Relaxed structures from a DFT study of SiH2Br2 adsorbed on Si-terminated NbSi2(10-12)

They can include metastable forms and reference structures, such as a clean host or a free molecule. Learned potentials proposed many of the starting structures, and made any amorphous part.

A slab (Br2H2Nb27Si61), relaxed in rev-vdW-DF2 with the first 45 atoms held:
92
Lattice="14.3393 0 0 -4.658 10.7008 0 0 0 25" pbc="T T F"
Si 10.837 1.617 6
Si 6.56 2.243 6.037
Si -0.275 5.184 6
Si 9.787 5.81 6.037
Si 2.952 8.751 6
Si -1.325 9.377 6.037
Si 13.782 0.504 6.487
Si 2.67 4.071 6.487
Si 5.897 7.638 6.487
Nb 8.364 0.541 6.881
Si 4.105 1.081 6.863
Nb 11.592 4.108 6.881
Si 7.332 4.648 6.863
Nb 0.479 7.674 6.881
Si 10.559 8.215 6.863
Nb 0.284 2.986 7.313
Nb 3.511 6.553 7.313
Nb 6.738 10.12 7.313
Nb 1.702 0.082 7.744
Nb 4.929 3.648 7.744
Nb 8.156 7.215 7.744
Si 9.119 3.031 7.763
Si -1.993 6.598 7.763
Si 1.234 10.165 7.763
Si 12.238 1.901 8.138
Si 1.126 5.468 8.138
Si 4.353 9.035 8.138
Si 6.803 2.023 8.588
Si 2.526 2.649 8.626
Si 10.03 5.59 8.588
Si 5.753 6.216 8.626
Si -1.082 9.157 8.588
Si 8.981 9.783 8.626
Si 9.748 0.911 9.076
Si -1.364 4.478 9.076
Si 1.863 8.045 9.076
Nb 4.331 0.947 9.47
Si 0.071 1.487 9.451
Nb 7.558 4.514 9.47
Si 3.298 5.054 9.451
Nb 10.785 8.081 9.47
Si 6.525 8.621 9.451
Nb 10.589 3.393 9.901
Nb -0.523 6.96 9.901
Nb 2.704 10.526 9.901
Nb 12.003 0.488 10.309
Nb 0.891 4.067 10.304
Si 8.312 6.996 10.327
Nb 4.123 7.635 10.317
Si -2.809 10.552 10.318
Si 5.108 3.433 10.35
Si 11.447 5.877 10.699
Si 0.333 9.439 10.712
Si 8.218 2.303 10.757
Si 2.701 2.418 11.188
Si 12.844 3.066 11.169
Si 5.934 5.968 11.242
Si 1.719 6.639 11.184
Si 4.948 10.209 11.181
Si 9.181 9.562 11.262
Si 5.711 1.321 11.687
Si 8.945 4.894 11.688
Si -2.184 8.459 11.715
Nb 0.307 1.378 12.037
Nb 3.516 4.957 12.035
Nb 6.752 8.519 12.04
Si 10.493 1.871 12.196
Si -0.638 5.463 12.21
Si 2.591 9.011 12.209
Nb 3.344 0.214 12.394
Nb 9.815 7.335 12.419
Nb 6.595 3.754 12.552
Nb 11.222 4.466 12.842
Si 1.157 3.78 12.942
Nb 0.074 8.003 12.862
Si 12.28 0.236 12.952
Nb 7.948 0.905 12.978
Si 4.368 7.335 12.969
Si 4.094 2.662 13.155
Si 7.433 6.258 13.154
Si -3.683 9.771 13.218
Si 0.986 10.355 13.528
Si 12.839 2.624 13.573
Si 9.073 3.322 13.576
Si 1.654 6.134 13.584
Si -2.187 6.86 13.601
Si 4.903 9.683 13.569
H 6.289 4.089 14.397
H 7.805 1.163 14.89
Si 6.884 2.538 14.866
Br 5.126 1.868 16.184
Br 8.189 3.499 16.506

A slab (Br2H2Nb27Si61), relaxed in rev-vdW-DF2 with the first 45 atoms held:
92
Lattice="14.3393 0 0 -4.658 10.7008 0 0 0 25" pbc="T T F"
Si 10.837 1.617 6
Si 6.56 2.243 6.037
Si -0.275 5.184 6
Si 9.787 5.81 6.037
Si 2.952 8.751 6
Si -1.325 9.377 6.037
Si 13.782 0.504 6.487
Si 2.67 4.071 6.487
Si 5.897 7.638 6.487
Nb 8.364 0.541 6.881
Si 4.105 1.081 6.863
Nb 11.592 4.108 6.881
Si 7.332 4.648 6.863
Nb 0.479 7.674 6.881
Si 10.559 8.215 6.863
Nb 0.284 2.986 7.313
Nb 3.511 6.553 7.313
Nb 6.738 10.12 7.313
Nb 1.702 0.082 7.744
Nb 4.929 3.648 7.744
Nb 8.156 7.215 7.744
Si 9.119 3.031 7.763
Si -1.993 6.598 7.763
Si 1.234 10.165 7.763
Si 12.238 1.901 8.138
Si 1.126 5.468 8.138
Si 4.353 9.035 8.138
Si 6.803 2.023 8.588
Si 2.526 2.649 8.626
Si 10.03 5.59 8.588
Si 5.753 6.216 8.626
Si -1.082 9.157 8.588
Si 8.981 9.783 8.626
Si 9.748 0.911 9.076
Si -1.364 4.478 9.076
Si 1.863 8.045 9.076
Nb 4.331 0.947 9.47
Si 0.071 1.487 9.451
Nb 7.558 4.514 9.47
Si 3.298 5.054 9.451
Nb 10.785 8.081 9.47
Si 6.525 8.621 9.451
Nb 10.589 3.393 9.901
Nb -0.523 6.96 9.901
Nb 2.704 10.526 9.901
Nb 11.999 0.485 10.305
Si 5.101 3.423 10.319
Nb 0.896 4.051 10.305
Si 8.302 6.988 10.316
Nb 4.118 7.625 10.305
Si -2.81 10.57 10.334
Si 8.221 2.3 10.712
Si 11.452 5.859 10.706
Si 0.337 9.426 10.715
Si 1.718 6.611 11.143
Si 2.784 2.465 11.163
Si 12.829 3.051 11.176
Si 9.197 9.575 11.232
Si 4.954 10.194 11.175
Si 5.948 5.993 11.259
Si 5.719 1.291 11.704
Si 8.929 4.885 11.706
Si -2.187 8.508 11.744
Nb 0.321 1.39 12.027
Nb 3.527 4.937 12.044
Nb 6.767 8.51 12.04
Si 10.463 1.871 12.206
Si -0.649 5.472 12.207
Si 2.567 9.023 12.194
Nb 6.593 3.76 12.409
Nb 9.786 7.337 12.403
Nb 3.319 0.259 12.472
Nb 11.178 4.392 12.834
Si 12.327 0.193 12.946
Nb 7.954 0.863 12.865
Si 1.084 3.854 12.94
Si 4.383 7.372 12.933
Nb 0.091 8.016 12.898
H 1.965 1.464 13.108
Si 4.284 2.68 13.159
Si 7.439 6.196 13.207
Si -3.836 9.715 13.389
Si 1.842 6.279 13.535
Si -2.294 6.714 13.517
Si 12.796 2.562 13.582
Si 8.918 3.27 13.589
Si 4.929 9.737 13.575
Si 1.042 10.427 13.624
Si 2.263 0.439 14.843
H 1.249 1.452 15.274
Br -1.14 7.616 15.337
Br 3.222 0.022 16.875

A slab (Br2H2Nb27Si61), relaxed in rev-vdW-DF2 with the first 45 atoms held:
92
Lattice="14.3393 0 0 -4.658 10.7008 0 0 0 25" pbc="T T F"
Si 10.837 1.617 6
Si 6.56 2.243 6.037
Si -0.275 5.184 6
Si 9.787 5.81 6.037
Si 2.952 8.751 6
Si -1.325 9.377 6.037
Si 13.782 0.504 6.487
Si 2.67 4.071 6.487
Si 5.897 7.638 6.487
Nb 8.364 0.541 6.881
Si 4.105 1.081 6.863
Nb 11.592 4.108 6.881
Si 7.332 4.648 6.863
Nb 0.479 7.674 6.881
Si 10.559 8.215 6.863
Nb 0.284 2.986 7.313
Nb 3.511 6.553 7.313
Nb 6.738 10.12 7.313
Nb 1.702 0.082 7.744
Nb 4.929 3.648 7.744
Nb 8.156 7.215 7.744
Si 9.119 3.031 7.763
Si -1.993 6.598 7.763
Si 1.234 10.165 7.763
Si 12.238 1.901 8.138
Si 1.126 5.468 8.138
Si 4.353 9.035 8.138
Si 6.803 2.023 8.588
Si 2.526 2.649 8.626
Si 10.03 5.59 8.588
Si 5.753 6.216 8.626
Si -1.082 9.157 8.588
Si 8.981 9.783 8.626
Si 9.748 0.911 9.076
Si -1.364 4.478 9.076
Si 1.863 8.045 9.076
Nb 4.331 0.947 9.47
Si 0.071 1.487 9.451
Nb 7.558 4.514 9.47
Si 3.298 5.054 9.451
Nb 10.785 8.081 9.47
Si 6.525 8.621 9.451
Nb 10.589 3.393 9.901
Nb -0.523 6.96 9.901
Nb 2.704 10.526 9.901
Si 5.075 3.419 10.326
Nb 0.898 4.062 10.308
Si 8.306 6.989 10.321
Nb 4.116 7.628 10.306
Si -2.786 10.562 10.322
Nb 12.017 0.5 10.382
Si 8.196 2.305 10.711
Si 11.447 5.887 10.72
Si 0.326 9.438 10.714
Si 12.874 3.115 11.165
Si 5.951 5.995 11.228
Si 1.723 6.632 11.178
Si 9.239 9.531 11.152
Si 4.962 10.208 11.21
Si 2.74 2.434 11.257
Si 5.691 1.328 11.723
Si 8.921 4.914 11.705
Si -2.177 8.463 11.693
Nb 0.324 1.374 12.032
Nb 3.537 4.948 12.037
Nb 6.759 8.504 12.044
Si 10.373 1.875 12.135
Si -0.651 5.46 12.199
Si 2.569 9.024 12.208
Nb 3.344 0.203 12.421
Nb 6.574 3.781 12.414
Nb 9.811 7.339 12.41
Nb 7.946 0.864 12.87
Nb 11.19 4.437 12.886
Si 4.377 7.328 12.944
Nb 0.071 8.012 12.866
Si 1.184 3.769 12.954
Si 8.002 10.561 13.112
Si 4.182 2.631 13.235
Si 7.366 6.206 13.207
Si -3.752 9.771 13.242
Si 12.5 2.199 13.333
Si 8.866 3.248 13.537
Si 1.698 6.16 13.573
Si -2.187 6.864 13.613
Si 4.841 9.658 13.592
Si 1.016 10.416 13.602
H 12.296 3.57 14.279
Si 10.394 4.896 15.357
H 9.199 5.728 15.713
Br 10.049 2.989 16.607
Br -2.297 5.981 16.591

A slab (Br2H2Nb27Si61), relaxed in rev-vdW-DF2 with the first 45 atoms held:
92
Lattice="14.3393 0 0 -4.658 10.7008 0 0 0 25" pbc="T T F"
Si 10.837 1.617 6
Si 6.56 2.243 6.037
Si -0.275 5.184 6
Si 9.787 5.81 6.037
Si 2.952 8.751 6
Si -1.325 9.377 6.037
Si 13.782 0.504 6.487
Si 2.67 4.071 6.487
Si 5.897 7.638 6.487
Nb 8.364 0.541 6.881
Si 4.105 1.081 6.863
Nb 11.592 4.108 6.881
Si 7.332 4.648 6.863
Nb 0.479 7.674 6.881
Si 10.559 8.215 6.863
Nb 0.284 2.986 7.313
Nb 3.511 6.553 7.313
Nb 6.738 10.12 7.313
Nb 1.702 0.082 7.744
Nb 4.929 3.648 7.744
Nb 8.156 7.215 7.744
Si 9.119 3.031 7.763
Si -1.993 6.598 7.763
Si 1.234 10.165 7.763
Si 12.238 1.901 8.138
Si 1.126 5.468 8.138
Si 4.353 9.035 8.138
Si 6.803 2.023 8.588
Si 2.526 2.649 8.626
Si 10.03 5.59 8.588
Si 5.753 6.216 8.626
Si -1.082 9.157 8.588
Si 8.981 9.783 8.626
Si 9.748 0.911 9.076
Si -1.364 4.478 9.076
Si 1.863 8.045 9.076
Nb 4.331 0.947 9.47
Si 0.071 1.487 9.451
Nb 7.558 4.514 9.47
Si 3.298 5.054 9.451
Nb 10.785 8.081 9.47
Si 6.525 8.621 9.451
Nb 10.589 3.393 9.901
Nb -0.523 6.96 9.901
Nb 2.704 10.526 9.901
Nb 12.005 0.494 10.313
Nb 0.891 4.066 10.311
Si 8.325 7.006 10.315
Nb 4.121 7.63 10.306
Si -2.804 10.557 10.326
Si 5.09 3.424 10.353
Si 11.447 5.872 10.708
Si 0.336 9.44 10.709
Si 8.224 2.29 10.752
Si 2.718 2.419 11.191
Si 12.837 3.07 11.179
Si 5.943 5.968 11.23
Si 1.716 6.644 11.188
Si 4.943 10.213 11.181
Si 9.183 9.567 11.255
Si 5.723 1.328 11.7
Si 8.931 4.89 11.689
Si -2.177 8.468 11.709
Nb 0.311 1.385 12.039
Nb 3.517 4.956 12.024
Nb 6.752 8.52 12.029
Si 10.479 1.884 12.22
Si -0.645 5.466 12.207
Si 2.587 9.01 12.199
Nb 3.36 0.221 12.416
Nb 9.821 7.339 12.413
Nb 6.577 3.762 12.574
Nb 11.202 4.464 12.872
Si 4.38 7.312 12.944
Nb 0.079 8.014 12.86
Si 12.279 0.238 12.954
Nb 7.982 0.883 12.956
Si 1.169 3.781 12.952
Si 7.463 6.297 13.127
Si 4.077 2.672 13.195
Si -3.69 9.774 13.215
Si 12.832 2.622 13.581
Si 9.002 3.326 13.572
Si 1.648 6.134 13.587
Si -2.191 6.862 13.595
Si 4.934 9.668 13.551
Si 1.024 10.363 13.555
H 6.784 5.152 14.033
Si 6.245 2.611 14.98
H 5.361 1.51 15.482
Br 8.258 1.468 15.764
Br 5.923 4.18 16.61
